Relaxed structures from a DFT study of a Si dangling bond (backed by three Si) near the interface of SiO2 on Si0.75Ge0.25(001) strained to Si

They can include metastable forms and reference structures, such as a clean host or a free molecule. Learned potentials proposed many of the starting structures, and made any amorphous part.

A reaction's end (ClGe20H6O69Si113, net moment 1 μB), relaxed in r2SCAN:
209
Lattice="10.8886 0 0 0 10.8886 0 0.5327 0.1803 30.2467" pbc="T T T"
H 1.938 2.51 0.043
O 2.834 8.201 0.126
O 8.343 2.698 0.239
Si 4.431 4.13 0.608
Si 1.687 7.098 0.575
Si 8.117 7.315 0.604
Si 3.954 9.313 0.617
Si 7.248 1.571 0.745
Si 1.372 1.366 0.76
Si 9.448 3.763 0.85
Si 9.357 9.284 0.875
Si 2.822 5.407 1.836
Si 2.865 0.041 1.998
Si 5.698 2.787 2.046
Si 8.327 5.469 2.049
Si 0.212 8.222 2.027
Si 5.508 8.194 2.023
Si 8.278 0.015 2.144
Si 10.917 2.583 2.212
Si 4.253 1.408 3.337
Si 1.513 4.057 3.315
Si 4.162 6.77 3.305
Si 9.739 6.815 3.382
Si 6.875 9.512 3.398
Si 1.539 9.568 3.408
Si 6.972 4.146 3.453
Si 9.592 1.303 3.58
Si 2.892 2.755 4.72
Si 2.88 8.169 4.732
Si 8.32 8.175 4.722
Si 8.304 2.774 4.841
Ge 0.167 5.404 4.77
Ge 5.511 5.455 4.782
Ge 5.537 10.896 4.793
Ge 0.128 10.823 4.862
Ge 1.529 1.397 6.165
Ge 6.931 1.4 6.209
Si 4.184 4.072 6.187
Si 9.678 4.076 6.207
Ge 1.528 6.828 6.175
Ge 6.954 6.84 6.16
Si 4.186 9.503 6.172
Si 9.617 9.473 6.211
Si 8.309 5.436 7.545
Si 2.854 10.875 7.549
Si 0.138 2.728 7.576
Si 5.545 2.751 7.576
Si 2.87 5.442 7.573
Si 5.565 8.194 7.556
Si 10.998 8.15 7.564
Si 8.303 10.882 7.571
Si 4.184 1.379 8.898
Si 9.65 1.369 8.934
Si 1.517 4.066 8.923
Si 6.955 4.08 8.916
Si 4.215 6.828 8.929
Si 9.648 6.793 8.914
Si 1.486 9.512 8.904
Si 6.928 9.534 8.924
Si 2.884 2.736 10.298
Si 8.306 2.743 10.308
Ge 5.58 5.435 10.31
Ge 11.003 5.4 10.294
Si 2.857 8.197 10.292
Si 8.298 8.162 10.253
Ge 5.527 10.907 10.29
Ge 11.004 10.858 10.314
Ge 1.535 1.368 11.704
Ge 6.894 1.415 11.717
Si 4.223 4.066 11.714
Si 9.657 4.059 11.726
Ge 1.517 6.789 11.689
Ge 6.977 6.827 11.722
Si 9.603 9.473 11.667
Si 4.168 9.564 11.702
Si 10.94 8.097 13.023
Si 5.556 8.232 13.017
Si 8.224 10.822 13.001
Si 11.039 2.714 13.069
Si 2.912 5.429 13.085
Si 8.337 5.427 13.117
Si 5.542 2.78 13.178
Si 2.861 10.9 13.154
Si 9.602 1.285 14.267
Si 1.419 9.424 14.328
Si 1.556 4.054 14.426
Si 4.266 6.883 14.389
Si 6.881 9.526 14.443
Si 6.978 4.131 14.523
Si 9.65 6.796 14.516
Si 4.188 1.417 14.574
Si 10.898 10.749 15.594
Si 8.376 2.648 15.721
Si 2.802 8.154 15.714
Ge 11.091 5.407 15.837
Si 8.277 8.221 15.816
Ge 5.77 5.739 15.856
Ge 5.581 10.915 15.918
Si 3.031 2.971 15.957
O 1.082 0.901 16.275
Si 10.081 3.611 17.003
Si 4.208 4.602 17.097
Si 1.814 6.573 17.14
Si 3.951 9.614 17.099
Si 9.424 9.757 17.111
Si 7.299 1.158 17.167
Si 0.818 1.996 17.442
O 2.325 2.615 17.457
Ge 6.938 7.182 17.505
O 3.027 5.603 17.665
O 8.369 10.902 17.665
H 3.022 10.539 17.807
O 5.015 3.977 18.364
H 9.653 3.97 18.366
O 9.994 8.966 18.433
O 6.8 2.008 18.467
O 1.107 7.218 18.455
Si 5.331 8.563 18.611
O 11.213 1.165 18.74
Si 6.316 3.406 19.124
O 7.543 4.476 19.161
O 9.59 6.412 19.185
Si 10.629 7.669 19.181
Si 8.006 6.031 19.379
O 5.921 9.855 19.457
O 4.741 7.527 19.748
Si 10.921 1.214 20.326
O 5.839 3.109 20.622
O 9.327 1.152 20.668
O 11.024 8.128 20.679
O 0.664 2.592 20.851
O 4.648 0.786 21.04
O 7.737 6.357 20.959
Si 5.633 10.4 20.962
O 0.706 10.767 20.965
O 3.247 2.957 21.241
Si 4.544 7.658 21.357
Si 4.709 2.344 21.48
O 1.569 4.96 21.571
Si 10.936 9.439 21.625
O 7.04 10.873 21.568
O 3.018 7.26 21.705
Si 8.593 0.263 21.822
Si 1.761 3.343 21.76
O 4.924 9.183 21.776
O 9.363 9.729 21.898
O 5.492 6.643 22.173
Si 7.002 6.121 22.392
Si 2.303 6.054 22.512
O 7.007 4.559 22.842
O 5.207 2.546 23.01
O 0.806 9.157 23.013
O 8.728 1.045 23.22
O 1.467 2.836 23.264
O 3.431 5.201 23.302
O 1.306 6.659 23.622
O 7.659 6.997 23.584
Si 6.213 3.53 23.823
H 1.928 3.23 24.011
Si 0.65 8.032 24.16
O 9.994 7.738 24.43
Si 8.094 1.241 24.685
O 7.212 2.599 24.685
Si 3.908 5.142 24.837
O 5.351 4.428 24.861
Si 8.556 7.244 24.909
O 7.188 10.823 25.06
O 3.996 6.637 25.431
O 1.335 8.546 25.509
O 2.779 4.225 25.559
O 9.339 1.432 25.699
O 8.684 5.84 25.72
O 7.961 8.413 25.868
O 5.443 8.843 25.883
H 2.796 10.571 25.95
Si 6.874 9.597 26.084
O 0.771 2.719 26.328
Si 4.53 7.673 26.559
Si 2.139 9.43 26.596
Si 10.17 2.255 26.807
Si 2.038 3.583 26.842
O 9.354 3.614 27.144
Si 8.96 5.189 27.177
O 3.264 8.429 27.235
O 3.084 2.619 27.606
O 5.268 4.141 27.612
O 5.358 6.775 27.625
O 6.896 10.269 27.562
O 1.099 9.986 27.706
O 1.622 4.778 27.834
O 5.348 1.451 27.944
O 10.199 6.012 27.853
O 7.595 5.306 28.028
O 10.374 1.236 28.053
Si 4.558 2.823 28.236
Si 6.009 5.439 28.272
Si 6.148 0.257 28.695
Si 0.567 5.552 28.779
Si 11.151 10.882 28.755
Cl 7.385 8.012 29.304
O 1.404 6.747 29.49
O 10.107 9.933 29.55
O 5.107 10.226 29.536
O 7.22 0.955 29.683
O 4.49 3.107 29.831
O 1.264 0.559 29.879
O 10.893 4.504 29.87
O 5.739 5.391 29.881
H 9.792 6.947 30.055

A reaction's end (ClGe20H6O69Si113, net moment 1 μB), relaxed in r2SCAN:
209
Lattice="10.8886 0 0 0 10.8886 0 0.5327 0.1803 30.2467" pbc="T T T"
O 2.823 8.179 0.119
O 8.349 2.676 0.211
Si 1.667 7.086 0.59
Si 3.944 9.305 0.598
Si 7.245 1.559 0.729
Si 4.412 4.146 0.662
Si 1.329 1.314 0.757
Si 9.477 3.717 0.828
Si 9.253 9.167 0.884
Si 7.625 7.468 1.194
Si 2.819 5.421 1.869
Si 2.867 0.035 1.97
Si 5.714 2.784 2.047
Si 8.402 5.457 2.014
Si 0.169 8.188 2.024
Si 5.571 8.215 1.969
Si 8.275 10.885 2.132
Si 0.047 2.575 2.219
Si 4.247 1.412 3.327
Si 1.514 4.059 3.333
Si 4.214 6.777 3.286
Si 7.034 4.132 3.428
Si 9.732 6.8 3.406
Si 6.862 9.546 3.432
Si 1.529 9.556 3.375
Si 9.605 1.28 3.568
Si 2.899 2.756 4.713
Si 2.907 8.177 4.694
Si 8.318 8.183 4.716
Ge 5.533 0.042 4.808
Si 8.33 2.757 4.832
Ge 0.183 5.409 4.79
Ge 5.562 5.447 4.755
Ge 0.143 10.811 4.854
Ge 1.539 1.395 6.158
Ge 6.949 1.411 6.216
Si 4.213 4.076 6.165
Si 9.693 4.068 6.207
Ge 1.569 6.835 6.162
Ge 6.97 6.843 6.16
Si 4.187 9.514 6.164
Si 9.629 9.467 6.208
Si 8.326 5.435 7.539
Si 5.571 8.198 7.543
Si 2.862 10.877 7.546
Si 0.152 2.725 7.574
Si 5.564 2.763 7.572
Si 2.901 5.445 7.56
Si 0.139 8.152 7.551
Si 8.32 10.883 7.565
Si 4.2 1.384 8.888
Si 9.662 1.37 8.932
Si 1.539 4.069 8.909
Si 6.97 4.089 8.916
Si 4.232 6.833 8.925
Si 9.672 6.793 8.9
Si 1.498 9.516 8.902
Si 6.942 9.534 8.912
Si 8.317 8.163 10.239
Si 2.902 2.74 10.289
Si 8.321 2.748 10.303
Ge 5.597 5.443 10.309
Ge 11.024 5.402 10.283
Si 2.871 8.201 10.286
Ge 5.544 10.911 10.28
Ge 11.016 10.86 10.312
Ge 1.551 1.373 11.696
Ge 6.909 1.418 11.711
Si 4.239 4.071 11.708
Si 9.675 4.064 11.717
Ge 1.532 6.793 11.683
Ge 6.998 6.834 11.716
Si 9.615 9.475 11.662
Si 4.184 9.569 11.694
Si 10.954 8.101 13.018
Si 5.573 8.238 13.01
Si 8.239 10.826 12.996
Si 11.055 2.719 13.063
Si 2.927 5.434 13.08
Si 8.355 5.431 13.111
Si 2.877 10.904 13.146
Si 5.557 2.784 13.172
Si 9.618 1.291 14.261
Si 1.435 9.429 14.322
Si 1.57 4.06 14.421
Si 4.282 6.889 14.382
Si 6.895 9.532 14.438
Si 6.995 4.136 14.516
Si 9.665 6.8 14.512
Si 4.203 1.421 14.569
Si 10.913 10.753 15.588
Si 8.39 2.652 15.716
Si 2.817 8.159 15.711
Ge 11.106 5.412 15.834
Ge 5.784 5.743 15.848
Si 8.289 8.225 15.81
Ge 5.594 10.919 15.916
Si 3.046 2.977 15.95
O 1.097 0.898 16.28
Si 10.096 3.614 16.997
Si 4.223 4.606 17.088
Si 1.83 6.577 17.136
Si 3.966 9.617 17.101
Si 9.437 9.761 17.103
Si 7.314 1.161 17.162
Si 0.834 2.002 17.437
O 2.341 2.621 17.452
Ge 6.948 7.188 17.498
O 3.044 5.608 17.663
O 8.385 10.906 17.662
H 3.037 10.54 17.809
O 5.03 3.979 18.356
H 9.674 3.972 18.363
O 10.011 8.972 18.425
O 6.815 2.008 18.466
O 1.123 7.218 18.456
Si 5.346 8.569 18.615
O 0.344 1.181 18.745
Si 6.333 3.41 19.114
O 7.561 4.479 19.148
O 9.602 6.419 19.186
Si 10.643 7.675 19.175
Si 8.018 6.036 19.364
O 5.939 9.863 19.46
O 4.761 7.54 19.765
Si 10.93 1.236 20.327
O 5.857 3.123 20.616
O 9.334 1.178 20.664
O 11.036 8.141 20.674
O 0.669 2.616 20.856
O 7.736 6.358 20.945
O 4.644 0.807 21.018
Si 5.638 10.425 20.954
O 0.704 10.787 20.975
O 3.258 2.993 21.219
Si 4.562 7.684 21.372
Si 4.713 2.364 21.461
O 1.581 4.979 21.608
Si 10.928 9.452 21.616
O 7.038 10.918 21.568
O 3.039 7.275 21.728
Si 8.597 0.283 21.809
Si 1.775 3.358 21.761
O 4.93 9.215 21.781
O 9.349 9.738 21.868
O 5.519 6.691 22.206
Si 7.021 6.132 22.384
Si 2.319 6.076 22.54
O 6.991 4.573 22.837
O 5.195 2.56 22.999
O 0.775 9.174 23.017
O 8.757 1.046 23.219
O 1.503 2.822 23.259
O 3.447 5.235 23.345
O 1.323 6.692 23.645
O 7.735 6.977 23.566
Si 6.205 3.537 23.811
H 1.98 3.194 24.008
Si 0.666 8.065 24.181
O 10.03 7.75 24.526
Si 8.07 1.239 24.66
O 7.221 2.614 24.658
O 5.353 4.408 24.882
Si 3.899 5.097 24.88
Si 8.565 7.262 24.922
O 7.104 10.842 24.963
O 2.769 4.132 25.541
O 1.396 8.612 25.495
O 3.975 6.554 25.569
O 9.269 1.387 25.737
O 8.659 5.886 25.789
O 7.909 8.471 25.785
O 5.392 8.824 25.882
Si 6.807 9.638 26.012
H 2.809 10.624 26.108
O 0.712 2.674 26.336
Si 4.5 7.671 26.608
Si 2.129 9.45 26.663
Si 10.116 2.211 26.837
Si 1.967 3.565 26.828
O 9.327 3.597 27.152
Si 8.909 5.166 27.221
O 3.243 8.421 27.293
O 6.817 10.368 27.463
O 5.098 4.183 27.631
O 2.97 2.625 27.676
O 1.542 4.837 27.72
O 5.401 6.845 27.716
O 1.044 9.936 27.759
O 5.253 1.487 28.001
O 7.503 5.211 28.015
O 10.091 5.99 27.991
O 10.323 1.182 28.08
Si 4.443 2.842 28.295
Si 5.938 5.399 28.299
H 6.69 7.766 28.436
Si 6.106 0.281 28.673
Si 0.541 5.522 28.788
Cl 7.907 8.089 28.781
Si 11.057 10.807 28.806
O 1.358 6.716 29.518
O 10.007 9.811 29.544
O 5.132 10.153 29.486
O 7.195 0.955 29.657
O 10.962 4.401 29.846
O 4.416 3.15 29.879
O 5.715 5.405 29.906
O 1.109 0.45 29.994
H 2.39 2.564 30.161

A reaction's end (ClGe20H6O69Si113, net moment 1 μB), relaxed in r2SCAN:
209
Lattice="10.8886 0 0 0 10.8886 0 0.5327 0.1803 30.2467" pbc="T T T"
H 1.957 2.534 0.111
O 2.803 8.191 0.111
O 8.368 2.662 0.208
Si 4.444 4.122 0.627
Si 1.676 7.079 0.596
Si 3.897 9.325 0.611
Si 7.259 1.551 0.724
Si 8.054 7.347 0.722
Si 1.391 1.36 0.777
Si 9.522 3.676 0.815
Si 9.41 9.225 0.844
H 6.376 7.321 1.415
Si 2.815 5.386 1.843
Si 8.479 5.443 1.948
Si 2.867 0.044 2.004
Si 5.731 2.783 2.045
Si 0.233 8.21 2.059
Si 5.368 8.254 2.112
Si 8.282 10.852 2.102
Si 10.924 2.526 2.229
Si 4.264 1.416 3.333
Si 1.5 4.037 3.317
Si 7.027 4.18 3.389
Si 4.091 6.749 3.363
Si 9.741 6.821 3.387
Si 6.869 9.526 3.416
Si 1.545 9.576 3.426
Si 9.566 1.264 3.572
Si 2.892 2.75 4.715
Si 8.306 8.161 4.719
Si 8.302 2.777 4.81
Ge 0.16 5.396 4.771
Ge 5.537 5.447 4.754
Si 2.853 8.169 4.77
Ge 5.532 10.904 4.8
Ge 0.116 10.819 4.869
Ge 1.524 1.396 6.162
Ge 6.93 1.413 6.199
Si 4.196 4.071 6.169
Si 9.671 4.063 6.2
Ge 1.507 6.82 6.193
Ge 6.945 6.835 6.164
Si 4.183 9.505 6.183
Si 9.607 9.462 6.209
Si 8.304 5.426 7.539
Si 2.846 10.873 7.55
Si 0.135 2.726 7.574
Si 5.541 2.75 7.572
Si 2.876 5.437 7.564
Si 10.98 8.144 7.574
Si 5.56 8.192 7.559
Si 8.298 10.886 7.56
Si 4.179 1.378 8.895
Si 9.647 1.366 8.93
Si 1.519 4.064 8.917
Si 6.95 4.077 8.915
Si 4.21 6.826 8.929
Si 9.636 6.783 8.918
Si 1.478 9.509 8.904
Si 6.926 9.536 8.919
Si 2.881 2.734 10.297
Si 8.303 2.74 10.305
Ge 5.576 5.433 10.309
Ge 11.003 5.396 10.29
Si 2.851 8.194 10.29
Si 8.291 8.16 10.251
Ge 5.523 10.906 10.286
Ge 10.998 10.855 10.314
Ge 1.532 1.366 11.702
Ge 6.891 1.413 11.715
Si 4.22 4.064 11.713
Si 9.656 4.056 11.722
Ge 1.513 6.787 11.688
Ge 6.972 6.826 11.721
Si 9.598 9.47 11.666
Si 4.165 9.562 11.699
Si 10.937 8.096 13.023
Si 5.552 8.231 13.017
Si 8.22 10.82 13
Si 11.037 2.712 13.068
Si 2.91 5.428 13.084
Si 8.335 5.426 13.114
Si 5.54 2.778 13.177
Si 2.859 10.898 13.152
Si 9.6 1.283 14.264
Si 1.419 9.422 14.328
Si 1.554 4.053 14.425
Si 4.265 6.881 14.389
Si 6.878 9.525 14.443
Si 6.977 4.13 14.521
Si 9.648 6.795 14.515
Si 4.187 1.415 14.574
Si 10.898 10.748 15.592
Si 8.375 2.646 15.718
Si 2.803 8.153 15.714
Ge 11.089 5.406 15.835
Si 8.275 8.22 15.814
Ge 5.771 5.738 15.856
Ge 5.578 10.913 15.922
Si 3.031 2.971 15.956
O 1.081 0.9 16.274
Si 10.078 3.61 16.999
Si 4.21 4.599 17.097
Si 1.816 6.57 17.136
Si 3.951 9.608 17.106
Si 9.423 9.757 17.109
Si 7.299 1.158 17.166
Si 0.817 1.997 17.438
O 2.324 2.616 17.455
Ge 6.939 7.182 17.506
O 3.028 5.601 17.664
O 8.369 10.901 17.664
H 3.02 10.532 17.812
O 5.018 3.976 18.365
H 9.649 3.968 18.363
O 9.996 8.966 18.429
O 6.806 2.01 18.467
O 1.11 7.217 18.452
Si 5.335 8.56 18.619
O 11.211 1.17 18.738
Si 6.321 3.407 19.124
O 7.545 4.48 19.165
O 9.594 6.412 19.184
Si 10.632 7.669 19.177
Si 8.01 6.034 19.381
O 5.924 9.856 19.461
O 4.76 7.523 19.763
Si 10.925 1.219 20.325
O 5.846 3.11 20.623
O 9.333 1.158 20.674
O 11.031 8.13 20.674
O 0.67 2.597 20.849
O 4.655 0.788 21.047
O 7.749 6.364 20.964
Si 5.64 10.402 20.966
O 0.712 10.771 20.959
O 3.255 2.96 21.238
Si 4.562 7.658 21.372
Si 4.716 2.348 21.482
O 1.581 4.96 21.579
Si 10.945 9.44 21.618
O 7.048 10.875 21.571
O 3.036 7.257 21.717
Si 8.602 0.263 21.824
Si 1.77 3.342 21.76
O 4.934 9.186 21.785
O 9.371 9.729 21.894
O 5.515 6.654 22.197
Si 7.024 6.123 22.401
Si 2.315 6.053 22.521
O 7.026 4.556 22.836
O 5.211 2.556 23.013
O 0.821 9.16 23.003
O 8.74 1.036 23.227
O 1.479 2.828 23.262
O 3.442 5.202 23.315
O 1.31 6.661 23.622
O 7.695 6.979 23.601
Si 6.227 3.534 23.82
H 1.96 3.199 24.008
Si 0.669 8.043 24.158
O 10.015 7.765 24.452
Si 8.096 1.236 24.687
O 7.222 2.599 24.681
Si 3.924 5.126 24.847
O 5.38 4.44 24.862
Si 8.582 7.253 24.928
O 7.178 10.824 25.057
O 3.985 6.611 25.468
O 1.377 8.562 25.493
O 2.817 4.168 25.55
O 9.331 1.424 25.713
O 8.732 5.867 25.764
O 7.965 8.423 25.871
O 5.443 8.823 25.861
H 2.844 10.581 25.94
Si 6.863 9.595 26.076
O 0.769 2.714 26.306
Si 4.534 7.668 26.569
Si 2.17 9.448 26.584
Si 10.175 2.252 26.807
Si 2.019 3.593 26.83
O 9.377 3.619 27.148
Si 8.942 5.179 27.215
O 3.279 8.441 27.243
O 5.179 4.155 27.623
O 5.369 6.794 27.649
O 6.861 10.263 27.556
O 3.014 2.643 27.679
O 1.573 4.856 27.727
O 1.125 10.012 27.681
O 5.288 1.443 27.949
O 7.537 5.224 27.995
O 10.108 6.007 28.009
O 10.39 1.242 28.057
Si 4.51 2.82 28.262
Si 5.971 5.427 28.275
Si 6.117 0.255 28.687
Si 11.188 10.896 28.748
Si 0.557 5.521 28.792
Cl 7.652 7.931 29.181
O 1.355 6.718 29.539
O 10.161 9.93 29.541
O 5.109 10.197 29.539
O 7.195 0.963 29.659
O 10.999 4.371 29.834
O 1.313 0.578 29.856
O 4.503 3.093 29.857
O 5.732 5.394 29.89

A reaction's end (ClGe20H6O69Si113, net moment 1 μB), relaxed in r2SCAN:
209
Lattice="10.8886 0 0 0 10.8886 0 0.5327 0.1803 30.2467" pbc="T T T"
O 2.836 8.184 0.113
O 8.358 2.693 0.211
Si 4.405 4.13 0.635
Si 1.689 7.085 0.583
Si 3.953 9.299 0.625
Si 1.288 1.257 0.748
Si 7.257 1.58 0.745
Si 9.477 3.744 0.829
Si 7.535 7.464 0.982
Si 9.211 9.112 1.065
Si 2.836 5.423 1.854
Si 2.854 0.021 1.969
Si 5.697 2.785 2.036
Si 8.374 5.493 1.963
Si 0.191 8.167 2.039
Si 5.57 8.23 2.005
Si 8.276 0.028 2.158
Si 0.068 2.602 2.196
Si 4.229 1.417 3.316
Si 1.526 4.072 3.322
Si 4.208 6.782 3.291
Si 7.021 4.152 3.395
Si 9.71 6.806 3.395
Si 1.526 9.556 3.387
Si 6.861 9.572 3.453
Si 9.628 1.31 3.565
Si 2.894 2.764 4.706
Ge 5.555 5.447 4.75
Si 2.9 8.171 4.695
Si 8.313 8.192 4.712
Ge 5.503 0.045 4.808
Si 8.319 2.78 4.804
Ge 0.155 5.396 4.771
Ge 0.138 10.819 4.854
Ge 1.543 6.832 6.145
Ge 1.537 1.403 6.156
Ge 6.938 1.423 6.191
Si 4.205 4.079 6.16
Si 9.675 4.067 6.205
Ge 6.963 6.848 6.155
Si 4.171 9.51 6.168
Si 9.62 9.475 6.201
Si 2.881 5.445 7.545
Si 8.314 5.437 7.534
Si 5.558 8.197 7.539
Si 11.012 8.153 7.541
Si 2.852 10.879 7.544
Si 8.302 10.89 7.548
Si 0.138 2.725 7.566
Si 5.556 2.765 7.562
Si 4.193 1.386 8.881
Si 9.647 1.371 8.921
Si 1.526 4.07 8.9
Si 6.959 4.09 8.909
Si 4.213 6.834 8.914
Si 9.659 6.797 8.893
Si 1.484 9.517 8.895
Si 6.93 9.538 8.902
Si 8.304 8.167 10.231
Si 2.89 2.741 10.28
Si 8.308 2.749 10.297
Ge 5.579 5.443 10.299
Ge 11.012 5.404 10.276
Si 2.858 8.202 10.28
Ge 5.532 10.912 10.274
Ge 10.999 10.859 10.304
Ge 1.538 1.373 11.687
Ge 6.898 1.419 11.707
Si 4.225 4.071 11.702
Si 9.663 4.066 11.711
Ge 1.52 6.794 11.678
Ge 6.982 6.836 11.705
Si 9.601 9.475 11.658
Si 4.172 9.57 11.688
Si 10.941 8.103 13.014
Si 5.561 8.239 13.005
Si 8.226 10.826 12.993
Si 11.044 2.72 13.056
Si 2.916 5.434 13.075
Si 8.341 5.433 13.103
Si 2.864 10.906 13.14
Si 5.543 2.785 13.167
Si 9.608 1.291 14.256
Si 1.423 9.431 14.318
Si 1.559 4.06 14.415
Si 4.272 6.889 14.378
Si 6.882 9.532 14.436
Si 6.982 4.137 14.51
Si 9.652 6.802 14.506
Si 4.19 1.423 14.565
Si 10.902 10.755 15.587
Si 8.379 2.654 15.709
Si 2.807 8.16 15.705
Ge 11.094 5.413 15.827
Ge 5.773 5.743 15.847
Si 8.278 8.226 15.809
Si 3.032 2.977 15.948
Ge 5.582 10.922 15.914
O 1.083 0.9 16.282
Si 10.081 3.618 16.991
Si 4.212 4.607 17.089
Si 1.818 6.578 17.128
Si 3.954 9.617 17.097
Si 9.425 9.764 17.102
Si 7.303 1.167 17.16
Si 0.819 2.007 17.436
O 2.326 2.625 17.451
Ge 6.94 7.189 17.501
O 3.032 5.61 17.659
O 8.373 10.909 17.661
H 3.025 10.538 17.808
O 5.02 3.985 18.36
H 9.652 3.978 18.356
O 1.111 7.223 18.447
O 9.999 8.976 18.428
O 6.811 2.019 18.464
Si 5.336 8.57 18.611
O 11.216 1.189 18.747
Si 6.324 3.417 19.117
O 7.548 4.488 19.168
O 9.595 6.424 19.193
Si 10.636 7.68 19.173
Si 8.011 6.044 19.38
O 5.925 9.865 19.46
O 4.754 7.538 19.76
Si 10.924 1.237 20.33
O 5.846 3.122 20.619
O 9.332 1.174 20.682
O 11.041 8.144 20.671
O 0.664 2.614 20.862
O 4.648 0.801 21.039
O 7.747 6.368 20.967
Si 5.635 10.416 20.959
O 0.708 10.789 20.971
O 3.253 2.982 21.238
Si 4.557 7.675 21.366
Si 4.713 2.361 21.473
O 1.571 4.979 21.6
Si 10.941 9.452 21.615
O 7.041 10.894 21.572
O 3.031 7.276 21.72
Si 8.597 0.269 21.82
Si 1.768 3.359 21.766
O 4.931 9.202 21.784
O 9.363 9.733 21.883
O 5.509 6.67 22.195
Si 7.016 6.134 22.399
Si 2.316 6.074 22.53
O 7.015 4.571 22.85
O 5.207 2.561 23.008
O 0.802 9.174 23.011
O 8.74 1.025 23.236
O 1.489 2.839 23.269
O 3.449 5.22 23.314
O 7.682 6.996 23.602
O 1.331 6.689 23.651
Si 6.218 3.537 23.821
H 1.972 3.221 24.009
Si 0.66 8.062 24.169
O 10.01 7.763 24.464
Si 8.081 1.229 24.686
O 7.217 2.598 24.678
Si 3.918 5.132 24.848
O 5.365 4.428 24.873
Si 8.571 7.253 24.927
O 7.157 10.82 25.057
O 2.787 4.189 25.537
O 3.993 6.616 25.475
O 1.337 8.608 25.518
O 9.309 1.401 25.731
O 8.716 5.86 25.755
O 7.963 8.425 25.885
O 5.433 8.836 25.917
Si 6.86 9.601 26.092
H 2.801 10.61 26.061
O 0.764 2.685 26.306
Si 4.529 7.657 26.595
Si 2.147 9.433 26.64
Si 10.168 2.24 26.803
Si 2.017 3.575 26.815
O 9.385 3.61 27.148
Si 8.945 5.173 27.204
O 3.256 8.411 27.261
O 3.033 2.602 27.609
O 5.181 4.133 27.633
O 6.913 10.288 27.567
O 1.579 4.81 27.75
O 5.364 6.773 27.664
O 1.101 9.949 27.784
O 5.302 1.452 28.014
O 7.54 5.201 27.981
O 10.13 6.013 27.96
O 10.389 1.213 28.06
Si 4.487 2.817 28.281
Si 5.974 5.402 28.281
Si 6.144 0.254 28.714
Si 0.564 5.529 28.782
Si 11.089 10.837 28.771
H 9.273 9.286 28.914
Cl 7.73 7.852 29.135
O 9.926 9.8 29.44
O 1.373 6.733 29.505
O 5.139 10.169 29.528
O 7.241 0.939 29.68
O 10.957 4.426 29.842
O 4.36 3.143 29.862
O 5.745 5.368 29.892
H 2.316 2.353 29.967
O 0.917 0.331 30.141
